Relaxed surfaces of Ta2ZnC (P63/mmc)

Miller indices refer to the conventional cell with roughly a = 3.1 Å, c = 13.7 Å. A slab's termination, or an adsorbate's site, needn't be the most stable one. Unless it was free, the lattice is the bulk crystal's, which may come from another functional.

A (0001) slab (2 C, 4 Ta and 2 Zn atoms), relaxed in r2SCAN with the first 3 atoms held:
8
Lattice="3.1057 0 0 -1.5528 2.6896 0 0 0 26.3374" pbc="T T F"
C 0 0 10.857
Ta 1.553 0.897 12.074
Zn 0 1.793 14.264
Zn 1.553 0.897 7.506
Ta 0 1.793 9.634
Ta 1.553 0.897 16.447
C 0 0 17.67
Ta 0 1.793 18.868
